Relaxed point defects in MgCdS2 (P-4m2)

Each is one defect in a periodic cell, named by the atoms that it adds and removes. Nearby atoms may have rearranged, and its site needn't be the most stable one. Unless it was free, the lattice is the bulk crystal's, which may come from another functional.

N in place of one S atom (Cd12Mg12NS23, charge +3), loosely relaxed in HSE06:
48
Lattice="-4.0867 -8.1734 -5.7434 4.0867 -8.1734 5.7434 -8.1734 4.0867 5.7434" pbc="T T T"
Cd -6.081 -6.069 -3.115
S -6.04 -8.046 -1.484
S -6.095 -4.147 -1.429
S -2.014 -8.196 -1.307
S -2.054 -3.92 -1.263
S -1.915 -13.875 -0.654
Mg -8.072 -8.07 -0.132
Mg -0.08 -15.965 0.048
Mg -4.127 -8.204 -0.003
Mg -4.162 -4.119 0.042
Mg -8.099 -4.047 -0.041
Mg 0.011 -3.907 0.091
N -0.824 -14.047 0.592
S -4.009 -10.311 1.264
S -0.029 -10.283 1.327
S -4.08 -6.174 1.341
S -8.08 -6.095 1.326
S -0.058 -6.086 1.266
S -0.092 -1.762 1.273
S -4.093 -2.085 1.383
S -8.178 -1.998 1.382
Cd -10.195 -5.554 2.415
Cd -5.975 -10.202 2.881
Cd -2.071 -10.249 2.902
Cd -2.069 -6.173 2.864
Cd -6.071 -6.078 2.91
Cd -6.091 -2 2.91
Cd -2.064 -1.982 2.909
Cd -9.652 -1.95 3.356
S -1.933 -4.099 4.302
S -6.065 -8.158 4.395
S -2.088 -8.2 4.367
S -6.083 -4.05 4.423
S -6.183 -12.112 4.538
S 1.804 -7.704 4.478
S -6.159 -0.01 4.505
Mg -3.97 -4.063 5.641
Mg -8.108 -4.14 5.743
Mg -4.048 -8.103 5.778
Mg -0.246 -8.187 5.915
Mg -7.847 -8.314 5.952
Mg -0.221 -4.309 5.967
S -3.827 -1.976 6.947
S -4.014 -6.029 7.126
S -0.217 -6.24 7.334
Cd -5.996 -2.158 7.976
Cd -6.097 -6.338 8.369
Cd -2.173 -6.059 8.909

N in place of one S atom (Cd12Mg12NS23, charge +2, atomic moments summing to 0.6 μB), loosely relaxed in HSE06:
48
Lattice="-4.0867 -8.1734 -5.7434 4.0867 -8.1734 5.7434 -8.1734 4.0867 5.7434" pbc="T T T"
Cd -6.165 -6.064 -3.11
S -6.073 -8.05 -1.475
S -6.093 -4.13 -1.453
S -1.982 -8.249 -1.271
S -2.026 -4.04 -1.277
S -1.866 -13.242 -0.573
Mg -0.199 -15.978 -0.102
Mg -8.118 -8.119 -0.095
Mg -8.118 -4.068 -0.086
Mg -4.129 -8.173 -0.012
Mg -4.128 -4.129 0.013
Mg 0.023 -3.938 0.097
N -0.924 -14.019 0.559
S 0.014 -10.287 1.348
S -4.052 -10.246 1.297
S -8.08 -6.099 1.312
S 0.025 -6.067 1.35
S -8.157 -2.037 1.344
S -0.08 -1.757 1.269
S -4.071 -6.159 1.354
S -4.08 -2.088 1.354
Cd -10.193 -5.578 2.428
Cd -6.059 -10.213 2.843
Cd -2.048 -10.218 2.859
Cd -6.073 -6.075 2.912
Cd -2.032 -6.136 2.866
Cd -6.068 -1.996 2.886
Cd -2.057 -1.999 2.896
Cd -9.615 -2.031 3.328
S 1.908 -8.244 4.329
S -6.033 -8.173 4.374
S -2.061 -8.189 4.351
S -1.958 -4.073 4.356
S -6.094 -4.042 4.409
S -6.205 -12.139 4.497
S -6.163 0.012 4.457
Mg -4.014 -4.059 5.707
Mg -0.094 -8.224 5.761
Mg -4.02 -8.117 5.767
Mg -8.068 -4.115 5.824
Mg -7.824 -8.237 5.906
Mg -0.145 -4.229 5.96
S -3.992 -1.982 7.037
S -4.083 -6.079 7.102
S -0.22 -6.262 7.214
Cd -6.038 -2.266 8.426
Cd -6.107 -6.172 8.584
Cd -2.192 -6.067 8.797

N in place of one S atom (Cd12Mg12NS23, charge +1), relaxed in HSE06:
48
Lattice="-4.0867 -8.1734 -5.7434 4.0867 -8.1734 5.7434 -8.1734 4.0867 5.7434" pbc="T T T"
Cd -6.06 -6.072 -3.251
S -6.082 -8.029 -1.488
S -6.1 -4.158 -1.481
S -1.985 -8.251 -1.268
S -2.03 -4.067 -1.288
S -1.831 -13.121 -0.632
Mg -0.255 -15.909 -0.078
Mg -8.114 -8.143 -0.083
Mg -8.123 -4.087 -0.115
Mg -4.146 -8.188 -0.012
Mg -4.145 -4.13 -0.008
Mg 0.017 -3.947 0.097
N -0.818 -14.013 0.558
S -4.085 -10.258 1.301
S -4.075 -6.158 1.348
S -8.077 -6.105 1.312
S -8.137 -2.055 1.332
S -0.075 -1.774 1.275
S 0.016 -10.243 1.354
S 0.029 -6.055 1.373
S -4.077 -2.095 1.355
Cd -10.193 -5.625 2.454
Cd -2.056 -10.232 2.841
Cd -6.104 -10.209 2.851
Cd -6.071 -6.095 2.924
Cd -2.036 -6.125 2.876
Cd -6.06 -1.998 2.889
Cd -2.048 -1.998 2.909
Cd -9.637 -2.049 3.288
S 1.909 -8.317 4.332
S -2.057 -8.196 4.347
S -6.045 -8.168 4.391
S -1.962 -4.07 4.381
S -6.089 -4.045 4.412
S -6.223 -12.145 4.508
S -6.161 0.011 4.456
Mg -4.019 -4.048 5.746
Mg -0.07 -8.215 5.754
Mg -4.024 -8.13 5.751
Mg -8.063 -4.085 5.841
Mg -7.905 -8.228 5.91
Mg -0.042 -4.254 5.905
S -4.068 -6.1 7.097
S -4.065 -1.984 7.081
S -0.213 -6.261 7.21
Cd -6.104 -6.192 8.564
Cd -6.1 -2.171 8.613
Cd -2.165 -6.054 8.791

N in place of one S atom (Cd12Mg12NS23, atomic moments summing to 0.6 μB), loosely relaxed in HSE06:
48
Lattice="-4.0867 -8.1734 -5.7434 4.0867 -8.1734 5.7434 -8.1734 4.0867 5.7434" pbc="T T T"
Cd -2.325 -6.224 -2.967
Cd -5.84 -6.022 -2.973
Cd -2.06 -10.261 -2.896
S -2.034 -12.293 -1.353
S -2.079 -8.199 -1.379
S -6.076 -8.095 -1.439
S -6.09 -4.07 -1.36
S -2.088 -4.15 -1.411
Mg -8.134 -8.154 -0.062
Mg -4.075 -12.256 -0.004
Mg -4.099 -8.175 0.004
Mg -0.024 -8.221 -0.004
Mg -8.156 -4.099 -0.012
Mg -4.074 -4.084 0.031
Mg -0.075 -12.5 0.129
N 0.008 -14.316 1.238
S -8.163 -6.146 1.346
S -0.017 -6.137 1.326
S -0.004 -1.984 1.3
S 0.015 -10.295 1.351
S -4.075 -10.211 1.363
S -4.114 -6.143 1.387
S -8.313 -2.068 1.377
S -4.127 -2.031 1.369
Cd -2.033 -2.015 2.843
Cd -6.125 -10.2 2.87
Cd -2.015 -10.177 2.879
Cd -6.163 -6.182 2.928
Cd -2.046 -6.127 2.877
Cd -6.213 -2.062 2.866
S -6.116 -12.239 4.397
S -2.039 -8.155 4.433
S 2.109 -8.149 4.425
S -6.144 -4.101 4.4
S -2.03 -4.062 4.38
S -6.128 0 4.368
S -6.191 -8.219 4.472
Mg -4.079 -4.078 5.738
Mg -8.199 0.015 5.7
Mg -8.098 -12.029 5.847
Mg -4.111 -8.181 5.775
Mg 0.042 -8.153 5.755
S -4.044 -6.118 7.112
S 0.147 -6.108 7.128
S -4.07 -2.017 7.068
Cd -6.108 -6.121 8.641
Cd -1.973 -6.112 8.614
Cd -6.134 -2.059 8.58
